Relaxed point defects in Ag2MgSiTe4 (I-42m)

Each is one defect in a periodic cell, named by the atoms that it adds and removes. Nearby atoms may have rearranged, and its site needn't be the most stable one. Unless it was free, the lattice is the bulk crystal's, which may come from another functional.

Cr in place of one Si atom (Ag12CrMg6Si5Te24, charge +2, atomic moments summing to 1.9 μB), relaxed in r2SCAN+rVV10:
48
Lattice="3.1336 -9.4008 -6.2722 3.1336 9.4008 -6.2722 9.4008 -3.1336 6.2722" pbc="T T T"
Mg 6.258 -0.027 -12.517
Ag 6.193 -3.084 -9.457
Te 7.653 -4.754 -7.812
Te 11.076 -1.441 -7.797
Te 7.743 1.459 -7.794
Te 4.818 4.807 -7.793
Te 4.764 -1.476 -7.727
Si 6.273 -6.231 -6.278
Mg 9.407 -3.156 -6.26
Cr 6.256 0.02 -6.285
Si 12.53 -0.031 -6.253
Mg 9.417 3.125 -6.262
Si 6.262 6.256 -6.276
Mg 3.106 -3.155 -6.214
Mg 3.118 3.147 -6.239
Te 7.73 -7.666 -4.797
Te 11.099 -4.86 -4.795
Te 7.743 -1.451 -4.803
Te 11.074 1.386 -4.754
Te 4.794 1.476 -4.763
Te 7.693 4.807 -4.778
Te 4.86 7.713 -4.753
Te 4.894 -4.781 -4.736
Te 14.007 -1.422 -4.74
Ag 6.323 -9.353 -3.163
Ag 12.552 -3.184 -3.19
Ag 9.437 -6.281 -3.122
Ag 3.186 -6.206 -3.146
Ag 6.347 -3.101 -3.084
Ag 9.438 -0.102 -3.089
Ag 3.095 0.072 -3.112
Ag 12.509 3.092 -3.15
Ag 6.208 3.181 -3.112
Ag 9.369 6.243 -3.134
Te 7.951 1.682 -1.581
Te 10.855 -7.976 -1.495
Te 7.986 -4.606 -1.5
Te 10.9 -1.757 -1.486
Te 4.557 -1.68 -1.539
Te 1.651 1.724 -1.487
Te 10.842 4.567 -1.531
Si 9.414 -3.146 0.028
Mg 6.272 0.008 -0.025
Si 9.384 3.107 -0.047
Te 7.93 -1.715 1.499
Te 10.804 1.695 1.494
Te 10.833 -4.568 1.562
Ag 9.371 -0.015 3.109

Cr in place of one Si atom (Ag12CrMg6Si5Te24, atomic moments summing to 1.9 μB), relaxed in r2SCAN+rVV10:
48
Lattice="3.1336 -9.4008 -6.2722 3.1336 9.4008 -6.2722 9.4008 -3.1336 6.2722" pbc="T T T"
Mg 6.259 -0.007 -12.493
Ag 6.193 -3.104 -9.446
Te 7.652 -4.786 -7.802
Te 4.771 -1.469 -7.754
Te 11.097 -1.438 -7.789
Te 7.76 1.472 -7.767
Te 4.824 4.812 -7.783
Si 6.259 -6.259 -6.279
Mg 9.411 -3.156 -6.292
Cr 6.261 0.011 -6.258
Si 12.535 -0.013 -6.256
Si 6.261 6.256 -6.271
Te 7.734 -7.681 -4.799
Te 11.088 -4.853 -4.803
Te 4.867 -4.792 -4.764
Te 7.768 -1.486 -4.794
Te 4.771 1.487 -4.759
Te 7.7 4.819 -4.761
Te 13.982 -1.419 -4.72
Te 11.08 1.409 -4.747
Te 4.852 7.705 -4.735
Ag 6.311 -9.349 -3.152
Ag 12.526 -3.183 -3.184
Ag 9.425 -6.272 -3.133
Ag 3.201 -6.235 -3.138
Ag 6.326 -3.121 -3.11
Ag 9.426 -0.078 -3.107
Ag 3.12 0.052 -3.11
Ag 12.526 3.115 -3.147
Ag 6.21 3.17 -3.12
Te 7.956 1.691 -1.566
Te 10.837 -7.973 -1.495
Te 7.978 -4.594 -1.496
Te 4.557 -1.706 -1.528
Te 10.871 -1.746 -1.489
Te 1.653 1.701 -1.484
Te 10.854 4.577 -1.508
Mg 6.285 -6.263 0.006
Mg 12.512 -6.277 0.005
Si 9.403 -3.149 0.02
Mg 6.264 -0.006 -0.039
Mg 12.511 0.01 0.013
Si 9.391 3.12 -0.044
Te 10.846 -4.565 1.538
Te 7.948 -1.694 1.493
Te 10.805 1.689 1.488
Ag 6.269 -3.141 3.133
Ag 9.379 -0.007 3.128

Cr in place of one Si atom (Ag12CrMg6Si5Te24, charge -2, atomic moments summing to 3.3 μB), relaxed in r2SCAN+rVV10:
48
Lattice="3.1336 -9.4008 -6.2722 3.1336 9.4008 -6.2722 9.4008 -3.1336 6.2722" pbc="T T T"
Mg 6.245 -0.011 -12.405
Ag 6.166 -3.099 -9.444
Te 4.696 -1.457 -7.868
Te 7.865 1.485 -7.918
Te 7.654 -4.753 -7.795
Te 11.084 -1.461 -7.806
Te 4.825 4.755 -7.759
Si 6.257 -6.224 -6.287
Si 12.511 -0.015 -6.278
Cr 6.267 0.061 -6.305
Mg 9.391 3.077 -6.335
Si 6.271 6.214 -6.264
Mg 9.313 -3.046 -6.231
Mg 3.205 3.05 -6.141
Te 7.793 -7.669 -4.88
Te 11.033 -4.833 -4.866
Te 4.864 -4.745 -4.794
Te 11.093 1.429 -4.762
Te 7.717 4.775 -4.76
Te 7.789 -1.409 -4.673
Te 13.939 -1.401 -4.712
Te 4.863 7.666 -4.729
Te 4.736 1.408 -4.589
Ag 6.379 -9.362 -3.26
Ag 3.222 -6.238 -3.183
Ag 12.45 -3.181 -3.222
Ag 9.418 -6.247 -3.136
Ag 6.354 -3.107 -3.105
Ag 9.501 -0.067 -3.06
Ag 12.537 3.09 -3.103
Ag 6.183 3.158 -3.106
Ag 9.408 6.236 -3.139
Ag 3.018 0.024 -3.01
Te 7.988 1.708 -1.593
Te 10.823 -7.966 -1.499
Te 7.982 -4.591 -1.464
Te 4.543 -1.733 -1.53
Te 10.875 4.582 -1.473
Te 10.915 -1.724 -1.427
Te 1.587 1.716 -1.416
Mg 12.544 -6.216 -0.082
Mg 6.291 -0.013 -0.119
Si 9.431 -3.151 0.029
Si 9.385 3.117 -0.028
Te 10.838 -4.603 1.547
Te 7.941 -1.697 1.485
Te 10.819 1.669 1.464
Ag 9.372 0.01 3.118

Cr in place of one Si atom (Ag12CrMg6Si5Te24, charge -4, atomic moments summing to 3.3 μB), relaxed in r2SCAN+rVV10:
48
Lattice="3.1336 -9.4008 -6.2722 3.1336 9.4008 -6.2722 9.4008 -3.1336 6.2722" pbc="T T T"
Mg 6.266 0.025 -12.435
Ag 6.205 -3.147 -9.462
Te 4.762 -1.471 -7.908
Te 7.807 1.514 -7.884
Te 7.675 -4.744 -7.761
Te 11.055 -1.473 -7.778
Te 4.801 4.773 -7.736
Si 12.506 -0.013 -6.275
Si 6.281 6.244 -6.266
Si 6.242 -6.203 -6.201
Mg 9.328 -3.094 -6.21
Cr 6.279 0.01 -6.249
Mg 3.179 3.077 -6.143
Te 7.836 -7.788 -4.881
Te 11.04 -4.87 -4.848
Te 4.715 -4.656 -4.813
Te 11.072 1.442 -4.769
Te 7.738 4.784 -4.769
Te 13.941 -1.415 -4.717
Te 4.842 7.697 -4.739
Te 7.818 -1.521 -4.647
Te 4.727 1.494 -4.622
Ag 6.328 -9.343 -3.202
Ag 3.195 -6.221 -3.167
Ag 12.471 -3.201 -3.217
Ag 9.369 -6.293 -3.149
Ag 6.316 -3.186 -3.112
Ag 9.51 -0.1 -3.08
Ag 12.545 3.105 -3.123
Ag 6.19 3.186 -3.104
Ag 3.06 0.041 -3.033
Te 8.003 1.708 -1.63
Te 10.822 -7.949 -1.482
Te 7.992 -4.61 -1.455
Te 4.575 -1.718 -1.536
Te 10.882 4.602 -1.481
Te 10.948 -1.725 -1.428
Te 1.595 1.72 -1.436
Mg 6.252 -6.308 -0.094
Mg 12.559 -6.171 -0.143
Mg 6.309 -0.002 -0.138
Si 9.387 3.117 -0.045
Si 9.457 -3.157 0.081
Te 10.934 -4.669 1.541
Te 7.881 -1.627 1.461
Te 10.8 1.669 1.458
Ag 6.278 -3.126 3.13
Ag 9.343 -0.001 3.126

Cr in place of one Si atom (Ag12CrMg6Si5Te24, charge -3, atomic moments summing to 3.8 μB), relaxed in r2SCAN+rVV10:
48
Lattice="3.1336 -9.4008 -6.2722 3.1336 9.4008 -6.2722 9.4008 -3.1336 6.2722" pbc="T T T"
Mg 6.254 0 -12.387
Ag 6.186 -3.114 -9.446
Te 4.728 -1.466 -7.889
Te 7.821 1.491 -7.895
Te 7.667 -4.746 -7.781
Te 11.085 -1.466 -7.81
Te 4.823 4.75 -7.754
Si 6.246 -6.209 -6.287
Cr 6.259 0.028 -6.253
Si 12.512 -0.013 -6.278
Mg 9.371 3.065 -6.343
Si 6.28 6.22 -6.266
Mg 9.337 -3.069 -6.223
Mg 3.187 3.078 -6.13
Te 7.774 -7.686 -4.887
Te 11.038 -4.85 -4.862
Te 4.82 -4.728 -4.816
Te 11.084 1.436 -4.767
Te 7.733 4.772 -4.759
Te 7.831 -1.491 -4.665
Te 13.941 -1.402 -4.705
Te 4.864 7.678 -4.726
Te 4.71 1.483 -4.598
Ag 6.355 -9.341 -3.222
Ag 3.227 -6.236 -3.177
Ag 12.462 -3.193 -3.222
Ag 9.39 -6.257 -3.139
Ag 6.34 -3.141 -3.125
Ag 9.51 -0.086 -3.07
Ag 12.548 3.079 -3.101
Ag 6.19 3.169 -3.098
Ag 9.422 6.236 -3.135
Ag 3.032 0.037 -3.022
Te 7.996 1.7 -1.609
Te 10.824 -7.944 -1.493
Te 4.558 -1.725 -1.545
Te 10.892 4.587 -1.466
Te 7.964 -4.606 -1.449
Te 10.938 -1.722 -1.426
Te 1.579 1.718 -1.423
Mg 12.561 -6.185 -0.108
Mg 6.287 -0.001 -0.138
Si 9.439 -3.152 0.024
Si 9.386 3.117 -0.034
Te 10.85 -4.614 1.548
Te 7.925 -1.684 1.469
Te 10.808 1.676 1.464
Ag 9.348 0.012 3.113

Cr in place of one Si atom (Ag12CrMg6Si5Te24, charge -1, atomic moments summing to 2.6 μB), relaxed in r2SCAN+rVV10:
48
Lattice="3.1336 -9.4008 -6.2722 3.1336 9.4008 -6.2722 9.4008 -3.1336 6.2722" pbc="T T T"
Mg 6.247 -0.009 -12.435
Ag 6.185 -3.114 -9.464
Te 7.786 1.478 -7.958
Te 7.657 -4.765 -7.798
Te 4.831 -1.409 -7.812
Te 11.085 -1.435 -7.8
Te 4.8 4.769 -7.766
Si 6.262 -6.235 -6.284
Mg 3.184 -3.06 -6.331
Cr 6.307 0.122 -6.267
Mg 9.345 3.06 -6.324
Si 6.257 6.215 -6.268
Mg 9.334 -3.066 -6.246
Mg 3.172 3.05 -6.187
Te 7.79 -7.662 -4.861
Te 11.068 -4.826 -4.835
Te 4.882 -4.741 -4.793
Te 11.061 1.413 -4.767
Te 7.707 4.785 -4.763
Te 7.71 -1.457 -4.698
Te 13.941 -1.4 -4.727
Te 4.863 7.677 -4.738
Te 4.737 1.413 -4.611
Ag 6.375 -9.359 -3.254
Ag 3.182 -6.18 -3.218
Ag 12.509 -3.193 -3.19
Ag 9.433 -6.253 -3.137
Ag 9.458 -0.088 -3.084
Ag 12.52 3.093 -3.143
Ag 6.204 3.165 -3.102
Ag 9.398 6.25 -3.135
Ag 6.344 -3.151 -3.048
Ag 3.039 0.024 -3.004
Te 7.987 1.701 -1.571
Te 10.851 -7.944 -1.49
Te 10.877 -1.763 -1.458
Te 4.543 -1.738 -1.52
Te 10.87 4.583 -1.494
Te 7.975 -4.64 -1.448
Te 1.602 1.719 -1.43
Mg 6.283 -0.019 -0.089
Si 9.389 -9.394 -0.007
Si 9.407 -3.175 0.04
Si 9.399 3.124 -0.032
Te 10.855 -4.595 1.549
Te 7.944 -1.701 1.494
Te 10.82 1.667 1.47
Ag 9.373 0.008 3.122

Cr in place of one Si atom (Ag12CrMg6Si5Te24, charge +1, atomic moments summing to 1.2 μB), relaxed in r2SCAN+rVV10:
48
Lattice="3.1336 -9.4008 -6.2722 3.1336 9.4008 -6.2722 9.4008 -3.1336 6.2722" pbc="T T T"
Ag 6.204 -3.096 -9.444
Te 7.656 -4.769 -7.798
Te 11.075 -1.437 -7.786
Te 7.757 1.452 -7.775
Te 4.821 4.788 -7.778
Te 4.766 -1.491 -7.712
Si 6.263 -6.257 -6.279
Mg 9.427 -3.179 -6.267
Cr 6.273 -0.003 -6.273
Si 12.54 -0.018 -6.253
Si 6.268 6.249 -6.271
Mg 3.144 9.391 -6.266
Mg 3.114 3.14 -6.223
Te 7.746 -7.669 -4.796
Te 11.108 -4.862 -4.784
Te 7.775 -1.478 -4.8
Te 4.807 1.469 -4.764
Te 7.697 4.798 -4.767
Te 4.85 7.706 -4.754
Te 4.891 -4.788 -4.742
Te 14.004 -1.436 -4.744
Te 11.078 1.395 -4.747
Ag 6.325 -9.354 -3.175
Ag 12.552 -3.184 -3.168
Ag 9.426 -6.266 -3.121
Ag 3.195 -6.224 -3.145
Ag 6.335 -3.093 -3.103
Ag 9.444 -0.093 -3.082
Ag 3.136 0.049 -3.111
Ag 12.528 3.1 -3.142
Ag 6.216 3.169 -3.102
Ag 9.377 6.263 -3.144
Te 7.957 1.676 -1.557
Te 10.834 -7.983 -1.497
Te 7.988 -4.583 -1.502
Te 10.899 -1.757 -1.468
Te 4.556 -1.709 -1.522
Te 1.674 1.714 -1.504
Te 10.84 4.57 -1.528
Mg 6.309 -6.256 0.003
Mg 12.484 -6.319 0.045
Si 9.41 -3.163 0.033
Mg 6.265 -0.022 -0.021
Si 9.396 3.111 -0.035
Te 7.957 -1.706 1.506
Te 10.808 1.692 1.504
Te 10.854 -4.567 1.564
Ag 9.376 -0.007 3.128
